Relaxed structures from a DFT study of C on N's site in Si2N2O (Cmc21)

They can include metastable forms, forms that only their symmetry keeps from distorting, and reference structures, such as a clean host or a free molecule. Many lattices were held, and may come from another functional. Learned potentials proposed many of the starting structures, and made any amorphous part.

A supercell with the defect (1 C, 31 N, 16 O and 32 Si atoms, charge +1), relaxed in HSE06:
80
Lattice="8.8847 5.501 0 4.4423 -8.2515 4.8559 4.4423 2.7505 -9.7118" pbc="T T T"
Si 7.317 -0.846 -7.31
Si 6.008 1.936 -7.299
Si 11.759 1.918 -7.276
Si 10.457 4.666 -7.273
O 4.448 1.611 -6.989
O 8.883 4.347 -7.033
N 6.949 0.678 -6.561
N 6.352 3.473 -6.58
N 10.84 0.675 -6.522
N 11.381 3.425 -6.523
N 15.275 3.43 -6.536
N 10.835 6.177 -6.528
Si 6.002 -1.937 -4.868
Si 11.772 -1.918 -4.867
Si 7.397 0.748 -4.922
Si 10.503 0.827 -4.852
Si 11.76 3.58 -4.855
Si 10.46 6.317 -4.861
Si 16.206 0.834 -4.849
O 8.89 -4.329 -4.618
O 13.34 -1.592 -4.602
O 8.914 1.156 -4.6
O 13.33 3.913 -4.616
N 6.385 -3.43 -4.101
N 11.403 -3.429 -4.126
N 6.924 -0.679 -4.104
N 10.843 -0.684 -4.104
N 15.85 -0.674 -4.084
C 6.447 2.112 -4.096
N 11.397 2.073 -4.097
N 10.836 4.818 -4.102
Si 11.767 -3.564 -2.458
Si 6 -3.574 -2.431
Si 7.309 -0.834 -2.416
Si 10.457 -0.827 -2.436
Si 16.202 -0.825 -2.411
Si 11.75 1.926 -2.422
Si 10.452 4.672 -2.434
O 4.442 1.574 -2.268
Si 6.013 1.919 -2.303
O 8.882 -1.151 -2.212
O 13.319 1.609 -2.175
O 8.873 4.351 -2.217
N 6.913 -4.82 -1.675
N 6.38 -2.066 -1.671
N 11.377 -2.072 -1.676
N 1.945 0.68 -1.678
N 10.824 0.677 -1.678
N 11.364 3.43 -1.673
N 6.947 0.668 -1.63
N 6.398 3.438 -1.631
Si 10.377 -4.558 -0.084
Si 7.246 -4.668 -0.007
Si 2.863 -1.92 -0.008
Si 5.995 -1.913 0.003
Si 11.77 -1.913 -0.014
Si 1.572 0.833 -0.007
Si 7.33 0.817 0.042
Si 10.462 0.819 -0.006
Si 6.03 3.59 0.045
O 8.825 -4.332 0.224
O 4.429 -1.572 0.237
O 13.331 -1.62 0.245
O 8.897 1.142 0.269
N 6.918 -6.178 0.749
N 1.928 -0.683 0.746
N 11.397 2.059 0.738
N 6.346 -3.427 0.756
N 11.357 -3.438 0.759
N 6.938 -0.691 0.769
N 10.837 -0.693 0.754
N 6.394 2.066 0.768
Si 7.292 -6.328 2.415
Si 6.011 -3.577 2.434
Si 11.745 -3.571 2.447
Si 10.456 -0.831 2.427
O 4.441 -3.896 2.701
O 8.888 -1.153 2.673
N 6.957 -4.816 3.172
N 11.377 -2.07 3.191

A supercell with the defect (1 C, 31 N, 16 O and 32 Si atoms, charge +1), relaxed in PBEsol:
80
Lattice="8.8847 5.501 0 4.4423 -8.2515 4.8559 4.4423 2.7505 -9.7118" pbc="T T T"
Si 7.327 -0.848 -7.312
Si 5.999 1.932 -7.297
Si 11.77 1.912 -7.283
Si 10.446 4.657 -7.276
O 4.447 1.554 -6.958
O 8.88 4.291 -6.995
N 6.978 0.687 -6.574
N 6.313 3.485 -6.596
N 10.822 0.679 -6.538
N 11.41 3.431 -6.538
N 15.254 3.436 -6.548
N 10.803 6.183 -6.542
Si 5.995 -1.928 -4.872
Si 11.783 -1.915 -4.87
Si 7.389 0.785 -4.912
Si 10.502 0.83 -4.859
Si 16.217 0.839 -4.853
Si 11.766 3.588 -4.861
Si 5.933 3.673 -4.929
Si 10.453 6.327 -4.864
O 8.891 -4.271 -4.584
O 13.339 -1.535 -4.563
O 8.921 1.176 -4.581
O 13.33 3.966 -4.589
N 6.359 -3.437 -4.115
N 11.436 -3.44 -4.14
N 6.949 -0.687 -4.116
N 10.824 -0.692 -4.118
N 15.879 -0.682 -4.099
C 6.429 2.108 -4.108
N 11.427 2.067 -4.111
N 10.807 4.812 -4.116
Si 11.771 -3.574 -2.459
Si 5.993 -3.585 -2.435
Si 7.317 -0.842 -2.42
Si 10.454 -0.834 -2.442
Si 16.21 -0.836 -2.416
Si 11.756 1.919 -2.426
Si 10.441 4.664 -2.44
Si 6.007 1.912 -2.34
O 8.885 -1.208 -2.188
O 4.436 1.511 -2.215
O 8.87 4.291 -2.195
O 13.318 1.555 -2.144
N 6.942 -4.815 -1.689
N 6.353 -2.062 -1.684
N 11.411 -2.061 -1.693
N 1.911 0.685 -1.691
N 10.793 0.686 -1.692
N 11.391 3.438 -1.687
N 6.97 0.672 -1.646
N 6.36 3.442 -1.643
Si 7.259 -4.659 -0.009
Si 2.869 -1.91 -0.011
Si 5.988 -1.904 0
Si 11.778 -1.904 -0.019
Si 1.565 0.841 -0.008
Si 7.333 0.828 0.034
Si 10.452 0.83 -0.011
Si 6.02 3.595 0.037
O 8.824 -4.267 0.257
O 13.332 -1.564 0.28
O 4.428 -1.516 0.266
O 8.895 1.2 0.298
N 6.948 -6.183 0.738
N 6.313 -3.434 0.74
N 11.366 -3.429 0.748
N 1.897 -0.69 0.734
N 10.812 -0.694 0.74
N 11.426 2.053 0.725
N 6.97 -0.698 0.752
N 6.361 2.059 0.756
Si 7.302 -6.339 2.413
Si 6.008 -3.586 2.429
Si 11.744 -3.587 2.441
Si 10.455 -0.84 2.423
O 4.443 -3.944 2.732
O 8.894 -1.201 2.704
N 6.985 -4.811 3.159
N 11.409 -2.065 3.178

A supercell with the defect (1 C, 31 N, 16 O and 32 Si atoms, charge +1), relaxed in RPBE:
80
Lattice="8.8847 5.501 0 4.4423 -8.2515 4.8559 4.4423 2.7505 -9.7118" pbc="T T T"
Si 7.333 -0.858 -7.312
Si 5.992 1.923 -7.299
Si 11.777 1.902 -7.284
Si 10.441 4.647 -7.277
O 8.88 4.237 -6.979
O 4.447 1.506 -6.939
N 7.002 0.691 -6.582
N 15.227 3.44 -6.557
N 6.289 3.489 -6.605
N 10.778 6.187 -6.552
N 10.795 0.684 -6.547
N 11.437 3.434 -6.548
Si 5.987 -1.918 -4.873
Si 11.79 -1.906 -4.871
Si 7.398 0.794 -4.914
Si 10.496 0.838 -4.86
Si 16.223 0.85 -4.854
Si 11.772 3.597 -4.862
Si 10.448 6.336 -4.865
O 8.89 -4.219 -4.568
O 8.92 1.232 -4.567
O 13.329 4.019 -4.573
O 13.339 -1.483 -4.547
N 11.464 -3.446 -4.149
N 6.974 -0.69 -4.124
N 10.796 -0.697 -4.127
N 15.906 -0.687 -4.109
C 6.409 2.108 -4.114
N 11.454 2.062 -4.12
N 15.216 2.06 -4.124
N 10.779 4.806 -4.126
Si 11.779 -3.585 -2.46
Si 5.985 -3.594 -2.436
Si 7.324 -0.852 -2.421
Si 10.449 -0.844 -2.443
Si 16.215 -0.844 -2.417
Si 11.762 1.909 -2.427
Si 10.434 4.654 -2.441
Si 6.001 1.902 -2.338
O 8.885 -1.261 -2.17
O 4.436 1.459 -2.2
O 8.869 4.237 -2.177
O 13.317 1.502 -2.127
N 6.967 -4.811 -1.697
N 6.327 -2.057 -1.692
N 11.44 -2.057 -1.702
N 1.883 0.689 -1.701
N 6.999 0.677 -1.655
N 10.765 0.69 -1.701
N 6.332 3.446 -1.653
N 11.418 3.442 -1.696
Si 10.366 -4.564 -0.077
Si 7.264 -4.649 -0.011
Si 2.876 -1.901 -0.012
Si 5.981 -1.895 -0.001
Si 11.785 -1.894 -0.021
Si 1.558 0.85 -0.01
Si 7.341 0.837 0.034
Si 10.446 0.84 -0.012
Si 6.013 3.605 0.036
O 8.822 -4.208 0.27
O 4.428 -1.463 0.283
O 13.333 -1.511 0.297
O 8.896 1.253 0.315
N 6.978 -6.188 0.727
N 6.284 -3.439 0.732
N 11.391 -3.435 0.74
N 1.869 -0.695 0.725
N 6.996 -0.703 0.743
N 10.787 -0.699 0.731
N 11.453 2.049 0.717
N 6.336 2.055 0.746
Si 7.308 -6.348 2.412
Si 6.001 -3.596 2.428
Si 11.751 -3.596 2.441
Si 10.449 -0.85 2.422
O 8.894 -1.255 2.719
O 4.443 -3.996 2.751
N 7.011 -4.807 3.15
N 11.436 -2.061 3.169

A supercell with the defect (1 C, 31 N, 16 O and 32 Si atoms, charge +1), relaxed in r2SCAN:
80
Lattice="8.8847 5.501 0 4.4423 -8.2515 4.8559 4.4423 2.7505 -9.7118" pbc="T T T"
Si 7.318 -0.849 -7.309
Si 6.003 1.936 -7.299
Si 11.763 1.913 -7.279
Si 10.452 4.661 -7.274
O 4.449 1.583 -6.974
O 8.882 4.318 -7.014
N 6.965 0.684 -6.568
N 6.331 3.481 -6.589
N 10.825 0.676 -6.531
N 11.396 3.426 -6.53
N 15.257 3.433 -6.542
N 10.819 6.18 -6.535
Si 5.993 -1.934 -4.87
Si 11.779 -1.916 -4.869
Si 7.386 0.77 -4.915
Si 10.498 0.824 -4.856
Si 11.757 3.581 -4.857
Si 10.461 6.323 -4.862
Si 16.213 0.838 -4.849
O 8.892 -4.299 -4.602
O 13.34 -1.56 -4.583
O 8.914 1.159 -4.591
O 13.325 3.935 -4.601
N 6.37 -3.433 -4.107
N 11.424 -3.435 -4.134
N 6.934 -0.685 -4.11
N 10.831 -0.691 -4.111
N 15.867 -0.678 -4.091
C 6.434 2.11 -4.103
N 11.409 2.066 -4.104
N 10.818 4.814 -4.109
Si 11.77 -3.569 -2.459
Si 5.997 -3.581 -2.431
Si 7.314 -0.838 -2.417
Si 10.457 -0.833 -2.438
Si 16.207 -0.831 -2.413
Si 11.753 1.921 -2.425
Si 10.447 4.666 -2.436
Si 6.015 1.919 -2.325
O 8.884 -1.182 -2.2
O 4.443 1.542 -2.233
O 13.318 1.582 -2.161
O 8.872 4.323 -2.203
N 6.93 -4.817 -1.681
N 6.365 -2.063 -1.676
N 11.401 -2.064 -1.686
N 1.929 0.683 -1.686
N 10.806 0.682 -1.685
N 11.379 3.433 -1.68
N 6.964 0.673 -1.639
N 6.378 3.443 -1.637
Si 10.377 -4.57 -0.078
Si 7.254 -4.662 -0.007
Si 2.866 -1.915 -0.009
Si 5.992 -1.907 0.002
Si 11.778 -1.905 -0.017
Si 1.571 0.839 -0.009
Si 7.332 0.825 0.038
Si 10.458 0.827 -0.009
Si 6.025 3.595 0.041
O 8.825 -4.292 0.239
O 4.428 -1.544 0.25
O 13.336 -1.588 0.262
O 8.897 1.172 0.283
N 6.942 -6.182 0.743
N 6.326 -3.432 0.748
N 1.911 -0.686 0.739
N 10.825 -0.693 0.747
N 11.413 2.056 0.733
N 11.363 -3.432 0.753
N 6.955 -0.694 0.761
N 6.377 2.064 0.763
Si 7.302 -6.335 2.414
Si 6.006 -3.585 2.431
Si 11.744 -3.577 2.445
Si 10.454 -0.838 2.424
O 4.439 -3.924 2.716
O 8.889 -1.181 2.687
N 6.974 -4.814 3.164
N 11.395 -2.065 3.186
